Relaxed surfaces of SiCu7 (P-6m2)

Miller indices refer to the conventional cell with roughly a = 5.0 Å, c = 4.1 Å. A slab's termination, or an adsorbate's site, needn't be the most stable one. Unless it was free, the lattice is the bulk crystal's, which may come from another functional.

A (20-21) slab (42 Cu and 6 Si atoms), relaxed in r2SCAN+rVV10 with the first 16 atoms held:
48
Lattice="5.0409 0 0 2.5204 9.3423 0 0 0 24.115" pbc="T T F"
Cu 2.52 4.112 10.942
Cu 5.041 4.117 10.934
Cu 3.789 8.79 10.93
Cu 6.293 8.79 10.93
Si 2.52 1.611 11.255
Cu 5.041 1.611 11.256
Cu 3.78 6.282 11.255
Cu 6.301 6.282 11.255
Cu 1.268 3.099 12.859
Cu 3.773 3.099 12.859
Cu 2.52 7.764 12.872
Cu 5.041 7.768 12.864
Cu 1.26 0.591 13.185
Cu 3.781 0.591 13.185
Si 2.52 5.262 13.185
Cu 5.041 5.262 13.185
Cu 1.255 1.546 7.133
Cu 3.784 1.547 7.135
Cu 5.041 6.131 7.138
Cu 2.52 6.229 7.088
Si 5.038 3.642 7.376
Cu 2.519 3.704 7.365
Cu 3.791 8.339 7.412
Cu 6.289 8.34 7.411
Cu 2.52 0.466 8.994
Cu 5.04 0.474 8.981
Cu 3.778 5.139 8.996
Cu 6.303 5.138 8.996
Cu 2.52 7.31 9.338
Si 5.042 7.312 9.339
Cu 1.264 2.651 9.35
Cu 3.775 2.652 9.352
Cu 2.521 2.078 14.807
Cu 5.041 2.066 14.755
Cu 3.776 6.728 14.791
Cu 6.306 6.726 14.791
Cu 1.263 4.243 15.116
Cu 3.779 4.245 15.116
Cu 5.041 8.932 15.115
Si 2.521 8.954 15.159
Cu 1.261 1.072 16.73
Cu 3.782 1.071 16.73
Cu 5.042 5.633 16.788
Cu 2.521 5.726 16.767
Cu 2.521 3.222 17.042
Si 5.041 3.152 16.975
Cu 3.787 7.865 16.958
Cu 6.295 7.863 16.958

A (10-10) slab (21 Cu and 3 Si atoms), relaxed in r2SCAN+rVV10 with the first 8 atoms held:
24
Lattice="4.1298 0 0 0 5.0409 0 0 0 25.7908" pbc="T T F"
Cu 0 0 11.436
Si 0 2.52 11.436
Cu 2.065 1.268 12.158
Cu 2.065 3.773 12.158
Cu 0 1.26 13.618
Cu 0 3.781 13.618
Cu 2.065 2.52 14.346
Cu 2.065 0 14.355
Si 0 0 7.229
Cu 0 2.52 7.153
Cu 2.065 1.24 7.711
Cu 2.065 3.801 7.711
Cu 0 1.271 9.292
Cu 0 3.77 9.292
Cu 2.065 0 9.949
Cu 2.065 2.52 9.965
Si 0 0 15.785
Cu 0 2.52 15.806
Cu 2.065 1.243 16.535
Cu 2.065 3.798 16.535
Cu 0 1.253 18.014
Cu 0 3.788 18.014
Cu 2.065 2.52 18.64
Cu 2.065 0 18.703

A (0001) slab (21 Cu and 3 Si atoms), relaxed in r2SCAN+rVV10 with the first 8 atoms held:
24
Lattice="5.0409 0 0 -2.5204 4.3655 0 0 0 24.4645" pbc="T T F"
Si 0 0 11.2
Cu 2.52 0 11.2
Cu -1.26 2.183 11.2
Cu 1.26 2.183 11.2
Cu 0 1.446 13.265
Cu 2.52 1.455 13.265
Cu -1.268 3.643 13.265
Cu 1.268 3.643 13.265
Si 0 0 7.049
Cu -1.26 2.183 7.051
Cu 1.26 2.183 7.051
Cu 0 4.365 7.051
Cu 0 1.444 9.133
Cu 2.52 1.455 9.121
Cu -1.27 3.643 9.133
Cu 1.27 3.643 9.133
Si 0 0 15.32
Cu 2.52 0.003 15.332
Cu 1.263 2.181 15.332
Cu 3.778 2.181 15.332
Cu 0 1.45 17.369
Cu 2.52 1.455 17.436
Cu -1.265 3.64 17.369
Cu 1.265 3.64 17.369

A (10-11) slab (28 Cu and 4 Si atoms), relaxed in r2SCAN+rVV10 with the first 12 atoms held:
32
Lattice="5.0409 0 0 2.5204 6.0094 0 0 0 25.1468" pbc="T T F"
Cu 3.789 3.732 10.567
Cu 6.293 3.732 10.567
Cu 2.52 5.676 11.57
Si 5.041 5.676 11.57
Cu 2.52 2.136 12.077
Cu 5.041 2.143 12.07
Cu 3.78 4.091 13.07
Cu 6.301 4.091 13.07
Cu 1.268 0.561 13.567
Cu 3.773 0.561 13.567
Si 2.52 2.505 14.57
Cu 5.041 2.505 14.57
Cu 3.783 4.442 7.216
Cu 6.299 4.442 7.216
Cu 1.252 0.892 7.609
Cu 3.789 0.892 7.609
Cu 2.52 2.808 8.542
Si 5.041 2.803 8.476
Cu 2.52 5.343 9.088
Cu 5.041 5.344 9.114
Cu 1.26 1.276 10.097
Cu 3.781 1.276 10.097
Cu 2.52 4.93 15.071
Cu 5.041 4.947 15.091
Cu 1.271 0.912 16.025
Cu 3.77 0.912 16.025
Cu 3.785 3.392 16.679
Cu 6.297 3.392 16.679
Si 2.52 5.295 17.498
Cu 5.041 5.347 17.588
Cu 5.041 1.626 17.973
Cu 2.52 1.75 18.008

A (30-31) slab (56 Cu and 8 Si atoms), relaxed in r2SCAN+rVV10 with the first 24 atoms held:
64
Lattice="5.0409 0 0 2.5204 13.136 0 0 0 24.4468" pbc="T T F"
Cu 2.52 4.872 10.514
Cu 5.041 4.875 10.506
Cu 3.78 7.065 10.505
Cu 6.301 7.065 10.505
Cu 1.268 0.256 11.187
Cu 3.773 0.256 11.187
Si 2.52 2.444 11.192
Cu 5.041 2.444 11.192
Cu 2.52 8.767 11.887
Cu 5.041 8.77 11.878
Cu 3.78 10.96 11.878
Cu 6.301 10.96 11.878
Cu 1.268 4.152 12.56
Cu 3.773 4.152 12.56
Si 2.52 6.339 12.564
Cu 5.041 6.339 12.565
Cu 1.26 1.719 13.25
Cu 3.781 1.719 13.25
Cu 2.52 12.662 13.259
Cu 5.041 12.665 13.251
Cu 3.773 8.047 13.932
Cu 6.309 8.047 13.932
Si 2.52 10.234 13.937
Cu 5.041 10.234 13.937
Cu 1.253 1.726 7.133
Cu 3.789 1.727 7.134
Cu 2.52 3.875 7.149
Si 5.041 3.828 7.201
Cu 5.04 10.181 7.834
Cu 2.52 10.27 7.771
Cu 3.791 12.402 7.777
Cu 6.29 12.401 7.776
Cu 1.241 5.644 8.358
Cu 3.799 5.644 8.358
Cu 2.52 7.816 8.426
Si 5.042 7.772 8.475
Cu 2.521 0.959 9.123
Cu 5.042 0.978 9.113
Cu 1.272 3.185 9.195
Cu 3.769 3.186 9.195
Cu 3.776 9.496 9.821
Cu 6.306 9.496 9.821
Cu 2.52 11.696 9.831
Si 5.04 11.692 9.84
Cu 2.52 3.434 14.631
Cu 5.041 3.42 14.586
Cu 1.26 5.629 14.628
Cu 3.78 5.63 14.628
Cu 2.521 1.014 15.305
Si 5.042 1.053 15.319
Cu 3.767 11.915 15.283
Cu 6.315 11.914 15.283
Cu 2.52 7.327 16.044
Cu 3.784 9.47 16.019
Cu 6.297 9.469 16.019
Cu 5.04 7.244 16.08
Si 5.038 4.812 16.626
Cu 1.259 2.722 16.683
Cu 3.782 2.72 16.683
Cu 2.52 4.893 16.676
Cu 3.792 0.249 17.275
Cu 1.251 0.25 17.274
Cu 2.52 11.21 17.333
Cu 5.041 11.229 17.288

A (30-32) slab (63 Cu and 9 Si atoms), relaxed in r2SCAN+rVV10 with the first 32 atoms held:
72
Lattice="5.0409 0 0 0 15.1568 0 0 0 24.2621" pbc="T T F"
Si 0 6.751 10.048
Cu 2.52 6.751 10.048
Cu 2.52 9.278 10.048
Cu 0 9.272 10.055
Cu 1.26 11.385 10.642
Cu 3.781 11.385 10.642
Cu 1.268 13.913 10.638
Cu 3.773 13.913 10.638
Cu 0 0.861 11.237
Si 2.52 0.861 11.237
Cu 0 3.387 11.237
Cu 2.52 3.382 11.245
Cu 1.26 5.494 11.832
Cu 3.78 5.494 11.832
Cu 1.252 8.023 11.828
Cu 3.789 8.023 11.828
Si 0 10.127 12.427
Cu 2.52 10.127 12.427
Cu 0 12.648 12.434
Cu 2.52 12.653 12.427
Cu 1.268 2.132 13.017
Cu 3.773 2.132 13.017
Cu 1.26 14.76 13.021
Cu 3.781 14.76 13.021
Cu 0 4.237 13.616
Si 2.52 4.237 13.616
Cu 0 6.763 13.616
Cu 2.52 6.757 13.624
Cu 1.26 8.87 14.211
Cu 3.78 8.87 14.211
Cu 1.252 11.399 14.207
Cu 3.789 11.399 14.207
Cu 1.254 1.332 7.147
Cu 3.787 1.332 7.147
Cu 1.266 13.977 7.221
Cu 3.775 13.977 7.221
Si 0 3.377 7.647
Cu 2.52 3.441 7.638
Cu 0 5.855 7.715
Cu 2.52 5.964 7.681
Cu 1.248 8.01 8.28
Cu 3.793 8.01 8.28
Cu 1.267 10.522 8.297
Cu 3.774 10.522 8.297
Cu 0 12.607 8.821
Si 2.52 12.579 8.765
Cu 0 0.054 8.88
Cu 2.52 0.061 8.904
Cu 1.263 4.651 9.448
Cu 3.778 4.651 9.448
Cu 1.262 2.159 9.483
Cu 3.779 2.159 9.483
Cu 0 0.868 14.767
Cu 2.52 0.864 14.814
Cu 2.52 13.524 14.814
Si 0 13.537 14.856
Cu 1.27 2.981 15.356
Cu 3.771 2.981 15.356
Cu 1.256 5.552 15.496
Cu 3.785 5.552 15.496
Si 2.52 7.604 15.93
Cu 0 7.644 16.012
Cu 0 10.144 16.045
Cu 2.52 10.055 16.048
Cu 1.266 12.231 16.511
Cu 3.775 12.231 16.511
Cu 1.261 14.777 16.602
Cu 3.78 14.777 16.602
Si 0 1.626 17.107
Cu 0 4.049 17.116
Cu 2.52 4.183 17.123
Cu 2.52 1.713 17.171

A (30-32) slab (63 Cu and 9 Si atoms), relaxed in r2SCAN+rVV10 with the first 28 atoms held:
72
Lattice="5.0409 0 0 0 15.1568 0 0 0 24.8491" pbc="T T F"
Cu 1.26 11.385 10.642
Cu 3.781 11.385 10.642
Cu 1.268 13.913 10.638
Cu 3.773 13.913 10.638
Cu 0 0.861 11.237
Si 2.52 0.861 11.237
Cu 0 3.387 11.237
Cu 2.52 3.382 11.245
Cu 1.26 5.494 11.832
Cu 3.78 5.494 11.832
Cu 1.252 8.023 11.828
Cu 3.789 8.023 11.828
Si 0 10.127 12.427
Cu 2.52 10.127 12.427
Cu 0 12.648 12.434
Cu 2.52 12.653 12.427
Cu 1.268 2.132 13.017
Cu 3.773 2.132 13.017
Cu 1.26 14.76 13.021
Cu 3.781 14.76 13.021
Cu 0 4.237 13.616
Si 2.52 4.237 13.616
Cu 0 6.763 13.616
Cu 2.52 6.757 13.624
Cu 1.26 8.87 14.211
Cu 3.78 8.87 14.211
Cu 1.252 11.399 14.207
Cu 3.789 11.399 14.207
Cu 1.258 1.414 7.21
Cu 3.783 1.414 7.21
Si 0 3.436 7.682
Cu 2.52 3.491 7.658
Cu 0 5.89 7.748
Cu 2.52 5.988 7.702
Cu 1.248 8.032 8.278
Cu 3.793 8.032 8.278
Cu 1.266 10.566 8.309
Cu 3.775 10.566 8.309
Cu 2.52 15.015 8.71
Si 2.52 12.604 8.831
Cu 0 12.675 8.828
Cu 0 15.15 8.804
Cu 1.276 2.097 9.5
Cu 3.765 2.097 9.5
Cu 1.263 4.646 9.464
Cu 3.778 4.646 9.464
Cu 0 9.279 10.041
Cu 2.52 9.28 10.025
Si 0 6.763 10.06
Cu 2.52 6.763 10.067
Cu 0 0.865 14.762
Cu 2.52 0.872 14.816
Cu 2.52 13.53 14.81
Si 0 13.543 14.85
Cu 1.259 2.972 15.396
Cu 3.782 2.972 15.396
Cu 1.263 5.477 15.363
Cu 3.778 5.477 15.363
Cu 0 7.672 16.006
Si 2.52 7.668 16.036
Cu 2.52 10.105 16.031
Cu 0 10.16 16.047
Cu 1.263 12.254 16.513
Cu 3.778 12.254 16.513
Cu 1.257 14.789 16.6
Cu 3.784 14.789 16.6
Si 0 1.659 17.109
Cu 2.52 1.707 17.184
Cu 0 4.118 17.246
Cu 2.52 4.192 17.215
Cu 1.264 6.273 17.604
Cu 3.777 6.273 17.604

A (30-31) slab (56 Cu and 8 Si atoms), relaxed in r2SCAN+rVV10 with the first 24 atoms held:
64
Lattice="5.0409 0 0 2.5204 13.136 0 0 0 24.4339" pbc="T T F"
Cu 1.268 0.256 10.497
Cu 3.773 0.256 10.497
Si 2.52 2.444 10.501
Cu 5.041 2.444 10.502
Cu 2.52 8.767 11.196
Cu 5.041 8.77 11.188
Cu 3.78 10.96 11.187
Cu 6.301 10.96 11.187
Cu 1.268 4.152 11.869
Cu 3.773 4.152 11.869
Si 2.52 6.339 11.874
Cu 5.041 6.339 11.874
Cu 1.26 1.719 12.56
Cu 3.781 1.719 12.56
Cu 2.52 12.662 12.569
Cu 5.041 12.665 12.56
Cu 3.773 8.047 13.242
Cu 6.309 8.047 13.242
Si 2.52 10.234 13.246
Cu 5.041 10.234 13.246
Cu 2.52 3.425 13.932
Cu 5.041 3.421 13.941
Cu 1.26 5.614 13.932
Cu 3.781 5.614 13.932
Cu 5.04 10.161 7.133
Cu 2.52 10.26 7.077
Cu 3.798 12.365 7.194
Cu 6.283 12.364 7.193
Cu 2.52 7.826 7.729
Si 5.041 7.767 7.748
Cu 1.255 5.664 7.804
Cu 3.787 5.664 7.805
Cu 5.041 1.04 8.337
Cu 2.52 1.021 8.422
Cu 1.262 3.198 8.451
Cu 3.778 3.198 8.452
Cu 3.777 9.492 9.126
Cu 6.303 9.492 9.126
Cu 2.521 11.699 9.174
Si 5.042 11.692 9.181
Cu 2.522 4.87 9.806
Cu 5.042 4.876 9.791
Cu 3.777 7.084 9.841
Cu 6.306 7.084 9.841
Cu 2.521 1.015 14.612
Si 5.042 1.029 14.649
Cu 3.776 11.917 14.622
Cu 6.306 11.917 14.623
Cu 5.04 7.307 15.232
Cu 2.521 7.311 15.287
Cu 3.778 9.513 15.304
Cu 6.302 9.512 15.304
Cu 1.256 2.705 16.005
Cu 3.786 2.706 16.004
Cu 2.521 4.85 16.054
Si 5.041 4.843 16.084
Cu 1.268 0.223 16.595
Cu 3.774 0.223 16.595
Cu 2.521 11.214 16.731
Cu 5.041 11.134 16.759
Cu 3.789 6.615 17.261
Cu 6.292 6.615 17.26
Si 5.039 8.707 17.296
Cu 2.519 8.773 17.359

A (10-13) slab (56 Cu and 8 Si atoms), relaxed in r2SCAN+rVV10 with the first 24 atoms held:
64
Lattice="5.0409 0 0 2.5204 13.7323 0 0 0 24.2082" pbc="T T F"
Cu 2.52 1.242 10.352
Si 5.041 1.242 10.352
Cu 2.52 7.405 10.574
Cu 5.041 7.414 10.571
Cu 3.781 12.893 11.009
Cu 6.301 12.893 11.009
Cu 1.268 5.337 11.226
Cu 3.773 5.337 11.226
Cu 2.52 10.811 11.665
Si 5.041 10.811 11.665
Cu 5.041 3.242 11.887
Cu 2.52 3.251 11.884
Cu 3.78 8.729 12.321
Cu 6.301 8.729 12.321
Cu 1.252 1.174 12.539
Cu 3.789 1.174 12.539
Si 2.52 6.647 12.978
Cu 5.041 6.647 12.978
Cu 2.52 12.82 13.197
Cu 5.041 12.811 13.2
Cu 1.26 4.566 13.634
Cu 3.781 4.566 13.634
Cu 3.789 10.742 13.852
Cu 6.293 10.742 13.852
Cu 3.797 11.543 7.223
Cu 6.286 11.543 7.223
Cu 1.27 4.061 7.436
Cu 3.772 4.061 7.436
Cu 2.521 9.511 7.724
Si 5.041 9.518 7.732
Cu 2.521 1.984 7.914
Cu 5.041 1.997 7.968
Cu 3.791 7.492 8.352
Cu 6.292 7.492 8.352
Cu 3.779 13.662 8.553
Cu 6.303 13.662 8.553
Cu 5.041 5.446 9.023
Si 2.522 5.496 8.962
Cu 2.521 11.609 9.274
Cu 5.042 11.581 9.32
Cu 1.26 3.323 9.732
Cu 3.781 3.323 9.732
Cu 3.789 9.502 9.922
Cu 6.293 9.502 9.922
Cu 2.52 2.487 14.283
Si 5.041 2.473 14.279
Cu 2.52 8.63 14.437
Cu 5.041 8.631 14.512
Cu 1.253 0.378 14.918
Cu 3.787 0.379 14.918
Cu 1.275 6.536 15.233
Cu 3.767 6.537 15.233
Si 5.04 11.99 15.655
Cu 2.52 12.057 15.673
Cu 5.041 4.459 15.798
Cu 2.521 4.469 15.887
Cu 3.781 9.976 16.253
Cu 6.3 9.976 16.255
Cu 3.779 2.409 16.45
Cu 1.262 2.409 16.45
Si 2.521 7.98 16.765
Cu 5.041 7.901 16.873
Cu 2.52 0.31 16.987
Cu 5.04 0.402 17.059

A (10-10) slab (21 Cu and 3 Si atoms), relaxed in r2SCAN+rVV10 with the first 8 atoms held:
24
Lattice="4.1298 0 0 0 5.0409 0 0 0 25.7768" pbc="T T F"
Cu 0 1.26 11.436
Cu 0 3.781 11.436
Cu 2.065 0 12.173
Cu 2.065 2.52 12.163
Si 0 0 13.618
Cu 0 2.52 13.619
Cu 2.065 1.252 14.341
Cu 2.065 3.789 14.341
Cu 0 1.268 7.184
Cu 0 3.773 7.184
Cu 2.065 0 7.687
Cu 2.065 2.52 7.769
Cu 0 0 9.281
Si 0 2.52 9.27
Cu 2.065 1.267 9.963
Cu 2.065 3.774 9.963
Cu 0 1.267 15.817
Cu 0 3.774 15.817
Cu 2.065 0 16.529
Cu 2.065 2.52 16.481
Cu 0 0 18.077
Si 0 2.52 18.087
Cu 2.065 1.277 18.616
Cu 2.065 3.764 18.616

A (11-21) slab (35 Cu and 5 Si atoms), relaxed in r2SCAN+rVV10 with the first 16 atoms held:
40
Lattice="6.5166 0 0 0.6675 6.4823 0 0 0 23.8285" pbc="T T F"
Cu 5.875 0.395 10.304
Cu 1.642 1.482 10.297
Cu 2.957 3.642 10.29
Si 5.234 4.723 10.297
Cu 3.926 1.582 11.373
Cu 6.209 2.663 11.373
Cu 0.995 4.83 11.373
Cu 3.285 5.904 11.373
Si 0.668 0.602 12.449
Cu 4.259 3.844 12.449
Cu 5.574 6.004 12.442
Cu 1.976 2.757 12.456
Cu 2.945 0.71 13.524
Cu 5.234 1.783 13.525
Cu 6.543 3.944 13.524
Cu 2.31 5.024 13.524
Cu 5.922 3.357 7.132
Cu 2.304 0.125 7.202
Cu 4.53 1.247 7.206
Cu 1.67 4.41 7.19
Cu 0.348 1.307 8.096
Si 2.604 2.38 8.11
Cu 3.951 4.491 8.089
Cu 6.209 5.639 8.086
Cu 4.898 2.485 9.249
Cu 0.648 3.552 9.246
Cu 1.966 5.72 9.219
Cu 3.616 0.26 9.265
Cu 4.588 5.123 14.544
Cu 6.886 6.202 14.532
Cu 1 1.875 14.586
Si 3.316 2.953 14.606
Cu 4.25 0.89 15.713
Cu 2.674 6.285 15.734
Cu 5.625 3.018 15.767
Cu 1.314 4.197 15.758
Cu 2.269 2.108 16.607
Cu 3.68 4.224 16.629
Si 5.871 5.305 16.601
Cu 6.537 0.842 16.667

A (21-32) slab (56 Cu and 8 Si atoms), relaxed in r2SCAN+rVV10 with the first 24 atoms held:
64
Lattice="6.5166 0 0 1.2822 10.8191 0 0 0 24.2431" pbc="T T F"
Cu 3.559 3.882 10.297
Cu 7.471 9.297 10.305
Cu 4.874 0.597 10.728
Cu 2.257 6.006 10.728
Cu 2.591 1.663 10.937
Cu 6.49 7.065 10.943
Si 1.282 3.773 11.372
Cu 5.182 9.183 11.372
Cu 5.522 4.831 11.594
Cu 2.892 10.235 11.586
Cu 0.307 1.54 12.017
Cu 4.207 6.949 12.017
Cu 4.54 2.599 12.232
Cu 1.923 8.016 12.226
Cu 3.232 4.717 12.661
Si 7.131 10.126 12.661
Cu 3.572 0.365 12.883
Cu 0.942 5.768 12.875
Cu 2.257 2.483 13.306
Cu 6.157 7.893 13.306
Cu 6.49 3.55 13.515
Cu 3.873 8.952 13.521
Cu 1.282 0.25 13.95
Si 5.182 5.66 13.95
Cu 0.531 4.348 7.237
Cu 4.459 9.668 7.185
Cu 1.966 0.946 7.614
Si 5.789 6.311 7.633
Cu 6.188 2.045 7.796
Cu 3.624 7.428 7.787
Cu 4.801 4.115 8.166
Cu 2.212 9.519 8.163
Cu 2.588 5.224 8.327
Cu 6.473 10.65 8.353
Si 3.917 1.906 8.739
Cu 1.266 7.275 8.688
Cu 1.703 2.971 8.924
Cu 5.595 8.37 8.935
Cu 6.842 5.056 9.518
Cu 4.22 10.455 9.465
Cu 0.63 0.713 9.64
Cu 4.523 6.129 9.689
Cu 5.866 2.84 10.113
Si 3.205 8.228 10.079
Cu 5.507 1.291 14.148
Cu 2.925 6.711 14.148
Cu 1.61 8.832 14.548
Cu 4.23 3.453 14.571
Cu 1.912 4.477 14.805
Cu 5.841 9.864 14.777
Cu 7.073 6.603 15.227
Si 3.137 1.172 15.3
Cu 0.936 2.246 15.499
Cu 4.85 7.679 15.555
Cu 6.18 4.352 15.899
Cu 3.519 9.728 15.919
Cu 0.034 0.049 16.125
Cu 3.946 5.443 16.096
Cu 5.14 2.133 16.428
Si 2.589 7.517 16.451
Cu 2.905 3.215 16.623
Cu 6.956 8.615 16.667
Cu 1.686 5.398 17.012
Cu 5.555 10.708 16.96
